Relaxed structures from a DFT study of benzotriazole adsorbed on bare CoSi2(111), ending in a Si-Co-Si trilayer

They can include metastable forms and reference structures, such as a clean host or a free molecule. Learned potentials proposed many of the starting structures, and made any amorphous part.

A slab (C6Co27H5N3Si54), relaxed in r2SCAN+rVV10 with the first 27 atoms held:
95
Lattice="11.2586 0 0 -5.6293 9.7502 0 0 0 29" pbc="T T F"
Si 0 0 5
Si 3.753 0 5
Si 7.506 0 5
Si -1.876 3.25 5
Si 1.876 3.25 5
Si 5.629 3.25 5
Si -3.753 6.5 5
Si 0 6.5 5
Si 3.753 6.5 5
Co 0 2.167 5.766
Co 3.753 2.167 5.766
Co 7.506 2.167 5.766
Co -1.876 5.417 5.766
Co 1.876 5.417 5.766
Co 5.629 5.417 5.766
Co -3.753 8.667 5.766
Co 0 8.667 5.766
Co 3.753 8.667 5.766
Si 1.876 1.083 6.532
Si 5.629 1.083 6.532
Si 9.382 1.083 6.532
Si 0 4.333 6.532
Si 3.753 4.333 6.532
Si 7.506 4.333 6.532
Si -1.876 7.583 6.532
Si 1.876 7.583 6.532
Si 5.629 7.583 6.532
Si 0.002 2.195 8.037
Si 3.741 2.175 8.036
Si 7.521 2.175 8.036
Si -1.873 5.406 8.032
Si 1.877 5.405 8.031
Si 5.632 5.41 8.031
Si -3.742 8.646 8.047
Si 3.748 8.646 8.047
Si 0.002 8.655 8.044
Co 1.864 1.084 8.823
Co 5.632 1.086 8.828
Co 9.4 1.084 8.823
Co 3.755 4.334 8.84
Co 7.51 4.334 8.84
Co 5.633 7.571 8.846
Co 0.003 4.353 8.867
Co -1.849 7.557 8.883
Co 1.856 7.558 8.883
Si 3.749 0.003 9.551
Si 7.514 0.003 9.551
Si -1.872 3.25 9.636
Si 1.879 3.249 9.636
Si 5.633 3.267 9.622
Si 3.759 6.492 9.648
Si 7.507 6.492 9.649
Si 5.632 9.739 9.631
Si 0.004 6.479 9.734
Si 1.864 1.084 11.109
Si 5.635 1.148 11.11
Si 9.407 1.084 11.11
Si 3.774 4.319 11.119
Si 7.497 4.319 11.118
Si 5.635 7.57 11.138
Si 0.005 4.327 11.16
Si -1.853 7.551 11.181
Si 1.865 7.55 11.181
Co 3.748 0.009 11.818
Co 7.52 0.009 11.819
Co 0.004 0 11.933
Co -1.863 3.226 11.939
Co 1.871 3.226 11.938
Co 5.634 3.262 11.941
Co -3.742 6.501 11.956
Co 3.752 6.501 11.955
Co 0.004 6.45 12.197
Si -3.759 8.682 12.542
Si 3.764 8.682 12.54
Si 0.004 8.818 12.458
Si 0.002 2.139 12.607
Si 3.757 2.163 12.561
Si 7.508 2.162 12.561
Si -1.983 5.325 12.574
Si 1.989 5.326 12.573
Si 5.631 5.421 12.616
N 0.003 6.892 14.01
N 0.003 8.206 14.217
H 0 5.286 15.241
N 0.001 6.296 15.214
C 0 8.477 15.559
H 5.628 0.876 15.744
C -0.002 7.23 16.214
C -0.003 9.675 16.262
C -0.006 7.134 17.598
C -0.007 9.575 17.644
H -0.007 6.178 18.104
H 5.62 0.73 18.237
C -0.009 8.333 18.296
H -0.012 8.309 19.378

A slab (C6Co27H5N3Si54), relaxed in r2SCAN+rVV10 with the first 27 atoms held:
95
Lattice="11.2586 0 0 -5.6293 9.7502 0 0 0 29" pbc="T T F"
Si 0 0 5
Si 3.753 0 5
Si 7.506 0 5
Si -1.876 3.25 5
Si 1.876 3.25 5
Si 5.629 3.25 5
Si -3.753 6.5 5
Si 0 6.5 5
Si 3.753 6.5 5
Co 0 2.167 5.766
Co 3.753 2.167 5.766
Co 7.506 2.167 5.766
Co -1.876 5.417 5.766
Co 1.876 5.417 5.766
Co 5.629 5.417 5.766
Co -3.753 8.667 5.766
Co 0 8.667 5.766
Co 3.753 8.667 5.766
Si 1.876 1.083 6.532
Si 5.629 1.083 6.532
Si 9.382 1.083 6.532
Si 0 4.333 6.532
Si 3.753 4.333 6.532
Si 7.506 4.333 6.532
Si -1.876 7.583 6.532
Si 1.876 7.583 6.532
Si 5.629 7.583 6.532
Si 0.005 2.149 8.043
Si 3.755 2.151 8.04
Si 7.507 2.161 8.039
Si -1.871 5.41 8.039
Si 1.884 5.432 8.044
Si 5.627 5.409 8.037
Si -3.753 8.67 8.033
Si -0.002 8.67 8.037
Si 3.762 8.668 8.036
Co 0.017 4.323 8.831
Co 3.748 4.325 8.84
Co 7.508 4.331 8.834
Co -1.875 7.587 8.833
Co 5.632 7.583 8.835
Co 1.879 1.07 8.853
Co 5.637 1.074 8.86
Co 9.383 1.073 8.853
Co 1.882 7.61 8.877
Si -1.868 3.248 9.621
Si 5.629 3.25 9.635
Si -3.752 6.5 9.624
Si -0.002 6.492 9.589
Si 3.761 6.493 9.616
Si 7.51 0.019 9.684
Si 1.882 3.231 9.652
Si -1.874 9.742 9.66
Si 5.63 9.741 9.661
Si 5.62 1.08 11.137
Si 9.397 1.075 11.137
Si 0.023 4.312 11.123
Si 3.749 4.319 11.134
Si 7.509 4.348 11.111
Si -1.912 7.548 11.109
Si 5.665 7.55 11.114
Si 1.882 1.038 11.155
Si 1.891 7.609 11.165
Co -1.842 3.244 11.915
Co 5.608 3.242 11.938
Co 0.011 6.481 11.87
Co 3.752 6.492 11.907
Co 7.509 6.486 11.936
Co 7.51 0.099 12.048
Co 1.884 3.215 11.955
Co -1.842 9.711 11.976
Co 5.595 9.71 11.974
Si 7.516 2.338 12.529
Si 3.749 2.146 12.616
Si 0.014 2.15 12.589
Si -1.868 5.404 12.568
Si 1.879 5.391 12.564
Si 5.626 5.406 12.587
Si -0.035 8.565 12.559
Si 3.779 8.578 12.633
Si -3.756 8.655 12.621
N 1.142 9.26 13.873
N 2.546 9.227 13.996
H 5.376 0.759 14.627
N 6.285 0.353 14.858
C 8.507 0.401 14.991
H 10.653 0.283 15.14
C 9.75 0.763 15.491
C 7.331 1.007 15.453
C 9.775 1.79 16.425
C 7.355 2.037 16.382
H 6.445 2.522 16.71
H -0.53 2.117 16.82
C 8.602 2.423 16.85
H 8.668 3.234 17.564

A slab (C6Co27H5N3Si54), relaxed in rev-vdW-DF2 with the first 27 atoms held:
95
Lattice="11.3464 0 0 -5.6732 9.8263 0 0 0 29.2262" pbc="T T F"
Si 0 0 5.039
Si 3.782 0 5.039
Si 7.564 0 5.039
Si -1.891 3.275 5.039
Si 1.891 3.275 5.039
Si 5.673 3.275 5.039
Si -3.782 6.551 5.039
Si 0 6.551 5.039
Si 3.782 6.551 5.039
Co 0 2.184 5.811
Co 3.782 2.184 5.811
Co 7.565 2.184 5.811
Co -1.891 5.459 5.811
Co 1.891 5.459 5.811
Co 5.673 5.459 5.811
Co -3.782 8.735 5.811
Co 0 8.735 5.811
Co 3.782 8.735 5.811
Si 1.891 1.091 6.583
Si 5.673 1.091 6.583
Si 9.455 1.091 6.583
Si 0 4.367 6.583
Si 3.782 4.367 6.583
Si 7.564 4.367 6.583
Si -1.891 7.642 6.583
Si 1.891 7.642 6.583
Si 5.673 7.642 6.583
Si 0.001 2.218 8.097
Si 3.766 2.194 8.098
Si 7.583 2.194 8.098
Si -1.888 5.449 8.093
Si 1.891 5.449 8.092
Si 5.675 5.454 8.093
Si -3.772 8.713 8.11
Si 0.002 8.722 8.107
Si 3.776 8.713 8.11
Co 1.873 1.094 8.892
Co 5.675 1.099 8.895
Co 9.478 1.094 8.893
Co 0.003 4.391 8.943
Co 3.783 4.369 8.913
Co 7.569 4.37 8.913
Co 5.677 7.63 8.92
Co -1.863 7.615 8.959
Co 1.87 7.615 8.959
Si 3.776 0.005 9.626
Si 7.574 0.005 9.627
Si -1.887 3.276 9.722
Si 1.893 3.275 9.721
Si 5.676 3.297 9.703
Si 3.789 6.543 9.736
Si 7.565 6.543 9.736
Si 5.676 9.815 9.719
Si 0.004 6.531 9.828
Si 1.876 1.093 11.198
Si 9.481 1.092 11.198
Si 5.678 1.167 11.193
Si 3.801 4.354 11.212
Si 7.556 4.354 11.21
Si 5.679 7.629 11.232
Si 0.005 4.365 11.257
Si -1.867 7.605 11.275
Si 1.877 7.604 11.276
Co 3.775 0.01 11.906
Co 7.578 0.01 11.907
Co -1.877 3.25 12.041
Co 1.884 3.25 12.04
Co 5.678 3.293 12.044
Co -5.67 9.825 12.041
Co -3.771 6.554 12.063
Co 3.779 6.554 12.062
Co 0.003 6.497 12.316
Si 0.003 8.893 12.551
Si 0.001 2.153 12.738
Si 3.786 2.177 12.688
Si 7.564 2.176 12.688
Si -2.004 5.362 12.713
Si 2.008 5.364 12.714
Si 5.674 5.466 12.748
Si -3.786 8.754 12.673
Si 3.789 8.755 12.672
N -0.006 6.968 14.137
N -0.007 8.294 14.324
H -0.043 5.377 15.416
N -0.027 6.394 15.363
C -0.035 8.592 15.665
H 5.632 0.93 15.804
C -0.05 7.354 16.348
C -0.052 9.809 16.345
C -0.081 7.29 17.74
C -0.084 9.741 17.735
H 5.575 0.839 18.312
H -0.093 6.339 18.271
C -0.098 8.509 18.416
H -0.123 8.507 19.506

A slab (C6Co27H5N3Si54), relaxed in vdW-DF2 with the first 27 atoms held:
95
Lattice="11.6053 0 0 -5.8027 10.0505 0 0 0 29.8932" pbc="T T F"
Si 0 0 5.154
Si 3.869 0 5.154
Si 7.737 0 5.154
Si -1.934 3.35 5.154
Si 1.934 3.35 5.154
Si 5.802 3.35 5.154
Si -3.869 6.7 5.154
Si 0 6.7 5.154
Si 3.869 6.7 5.154
Co 0 2.234 5.944
Co 3.869 2.234 5.944
Co 7.737 2.234 5.944
Co -1.934 5.584 5.944
Co 1.934 5.584 5.944
Co 5.802 5.584 5.944
Co -3.869 8.934 5.944
Co 0 8.934 5.944
Co 3.869 8.934 5.944
Si 1.934 1.116 6.733
Si 5.802 1.116 6.733
Si 9.671 1.116 6.733
Si 0 4.466 6.733
Si 3.869 4.466 6.733
Si 7.737 4.466 6.733
Si -1.934 7.817 6.733
Si 1.934 7.817 6.733
Si 5.802 7.817 6.733
Si 3.847 2.239 8.279
Si 7.765 2.239 8.278
Si 0.004 2.273 8.274
Si -1.929 5.569 8.27
Si 1.937 5.569 8.269
Si 5.806 5.574 8.273
Si -3.853 8.906 8.293
Si 0.003 8.926 8.29
Si 3.86 8.906 8.292
Co 1.908 1.113 9.096
Co 5.807 1.128 9.099
Co 9.705 1.113 9.097
Co 3.87 4.465 9.12
Co 7.745 4.465 9.12
Co 5.808 7.802 9.13
Co 0.005 4.494 9.154
Co -1.899 7.783 9.177
Co 1.909 7.783 9.175
Si 3.861 0.009 9.837
Si 7.751 0.009 9.84
Si 5.808 3.374 9.934
Si -1.926 3.344 9.955
Si 1.936 3.342 9.953
Si 3.878 6.689 9.971
Si 7.737 6.689 9.972
Si 5.807 10.034 9.968
Si 0.005 6.672 10.097
Si 1.922 1.107 11.462
Si 9.702 1.108 11.463
Si 5.812 1.208 11.456
Si 0.009 4.465 11.525
Si 3.886 4.451 11.477
Si 7.738 4.451 11.476
Si 5.812 7.795 11.502
Si -1.897 7.76 11.556
Si 1.915 7.764 11.552
Co 3.869 0.003 12.163
Co 7.75 0.006 12.166
Co -1.912 3.316 12.319
Co 1.927 3.313 12.317
Co 5.811 3.375 12.319
Co -3.851 6.7 12.347
Co 3.864 6.702 12.345
Co -5.795 10.04 12.337
Co 0.008 6.626 12.626
Si 0.006 9.104 12.833
Si 3.879 2.221 12.995
Si 7.735 2.222 12.997
Si 2.077 5.465 13.044
Si -3.87 8.952 12.99
Si 3.876 8.955 12.989
Si 0.002 2.187 13.054
Si -2.069 5.464 13.051
Si 5.803 5.595 13.062
N 0.023 7.162 14.502
N 0.019 8.51 14.638
N 0.082 6.641 15.771
H 0.151 5.637 15.874
H 5.897 0.977 16.036
C 0.093 8.862 15.976
C 5.931 0.059 16.608
C 0.141 7.652 16.715
C 6.016 0.053 18.001
C 0.224 7.65 18.11
H 6.048 0.995 18.532
H 0.261 6.729 18.676
C 0.261 8.899 18.737
H 0.327 8.944 19.815
